Relaxed structures: I4/mmm ZrH2(101) on P63/mmc ScAl3C3(0001)

2 cells of ZrH2(101) on 2 of ScAl3C3(0001), with [11-1] along [2-1-10]; the film is strained by +2.3% and −4.7% in the plane and +1.4% along its normal. The learned potential PET-MAD placed the film on the substrate, for up to three pairs of terminations. DFT then relaxed up to 6 Å on each side of the interface, with the rest of the substrate held and the rest of the film rigid, and the same atoms of each slab alone.

The interface (18 Al, 18 C, 16 H, 6 Sc and 8 Zr atoms), relaxed in r2SCAN+rVV10:
66
Lattice="-1.6712 2.8947 0 -5.0137 -2.8947 0 0 0 50.4" pbc="T T F"
Sc -4.892 -2.822 7.195
C -1.578 1.018 8.239
C -3.434 -1.98 8.444
Al -3.439 1.872 8.843
Al -4.92 -0.909 9.09
Al -5.012 0.965 11.004
Al -1.68 0.958 10.958
C -3.342 1.928 10.958
C -5.022 -0.971 11.053
Al -5.014 -0.965 13.021
Al -1.671 -0.965 13.021
C -3.342 -1.93 13.73
C -1.671 0.965 13.73
Sc -3.342 0 15.185
Sc 0 0 15.185
C -5.014 -0.965 16.641
C -1.671 -0.965 16.641
Al -3.342 -1.93 17.35
Al -1.671 0.965 17.35
C -3.342 -1.93 19.358
Al -5.014 -0.965 19.358
Al -1.671 -0.965 19.358
C -1.671 0.965 19.358
Al -3.342 -1.93 21.366
Al -1.671 0.965 21.366
C -5.014 -0.965 22.075
C -1.671 -0.965 22.075
Sc -3.342 0 23.531
Sc 0 0 23.531
C -3.342 -1.93 24.987
C -1.671 0.965 24.987
Al -5.014 -0.965 25.696
Al -1.671 -0.965 25.696
Al -1.658 0.97 27.554
C -5.013 -0.967 27.732
C -3.319 1.941 27.695
Al -4.998 0.971 27.891
Al -3.155 2.034 29.695
Al -5.154 -1.05 29.787
C -4.962 0.99 30.304
C -1.713 0.937 30.507
Sc -3.361 -0.015 31.426
H -3.31 1.943 32.91
H -4.762 -0.827 33.055
Zr -1.501 1.059 33.65
Zr -4.858 1.049 33.933
H -4.887 -2.814 34.464
H -3.118 0.138 34.61
H -1.452 1.154 35.845
H -3.106 -1.729 35.967
Zr -4.795 -2.69 36.647
Zr -3.088 0.222 36.678
H -4.774 -0.728 37.405
H -1.424 -0.728 37.409
H -4.725 -2.53 38.801
H -3.054 0.365 38.801
Zr -4.724 -0.582 39.512
Zr -1.382 -0.582 39.512
H -3.052 -1.523 40.309
H -1.381 1.372 40.309
H -4.722 -0.441 41.666
H -1.379 -0.441 41.666
Zr -3.049 -1.392 42.366
Zr -1.378 1.502 42.366
H -4.721 -2.352 43.237
H -3.049 0.543 43.237

The slab of P63/mmc ScAl3C3(0001) alone (18 Al, 18 C and 6 Sc atoms), relaxed in r2SCAN+rVV10:
42
Lattice="-1.6712 2.8947 0 -5.0137 -2.8947 0 0 0 38.4" pbc="T T F"
Sc -4.892 -2.822 7.032
C -1.578 1.018 8.076
C -3.434 -1.98 8.281
Al -3.439 1.872 8.68
Al -4.92 -0.909 8.927
Al -5.012 0.965 10.841
Al -1.68 0.958 10.795
C -3.342 1.928 10.795
C -5.022 -0.971 10.889
Al -5.014 -0.965 12.858
Al -1.671 -0.965 12.858
C -3.342 -1.93 13.566
C -1.671 0.965 13.566
Sc -3.342 0 15.022
Sc 0 0 15.022
C -5.014 -0.965 16.478
C -1.671 -0.965 16.478
Al -3.342 -1.93 17.187
Al -1.671 0.965 17.187
C -3.342 -1.93 19.195
Al -5.014 -0.965 19.195
Al -1.671 -0.965 19.195
C -1.671 0.965 19.195
Al -3.342 -1.93 21.203
Al -1.671 0.965 21.203
C -5.014 -0.965 21.912
C -1.671 -0.965 21.912
Sc -3.342 0 23.368
Sc 0 0 23.368
C -3.342 -1.93 24.824
C -1.671 0.965 24.824
Al -5.014 -0.965 25.533
Al -1.671 -0.965 25.533
Al -3.342 -1.929 27.547
C -1.674 -0.966 27.503
C -5.008 -0.961 27.596
Al -1.668 0.967 27.562
Al -1.579 -0.912 29.481
Al -5.105 -1.018 29.698
C -1.747 0.921 30.131
C -3.261 -1.883 30.367
Sc -3.232 0.064 31.364

The strained slab of I4/mmm ZrH2(101) alone (16 H and 8 Zr atoms), relaxed in r2SCAN+rVV10:
24
Lattice="-1.6712 2.8947 0 -5.0137 -2.8947 0 0 0 24" pbc="T T F"
H -4.745 -0.961 6.817
H -3.074 1.934 6.817
Zr -4.745 0.968 7.689
Zr -1.403 0.968 7.689
H -6.415 0.021 8.403
H -3.072 0.021 8.403
H -4.733 1.081 9.746
H -1.391 1.081 9.746
Zr -6.402 0.141 10.547
Zr -3.059 0.14 10.547
H -4.729 -0.799 11.291
H -1.386 -0.799 11.291
H -4.715 -2.606 12.684
H -3.043 0.288 12.684
Zr -4.714 -0.658 13.395
Zr -1.372 -0.658 13.395
H -3.042 -1.6 14.192
H -1.371 1.295 14.192
H -4.712 -0.518 15.549
H -1.369 -0.518 15.549
Zr -3.039 -1.469 16.249
Zr -1.367 1.426 16.249
H -4.71 -2.429 17.12
H -3.039 0.466 17.12
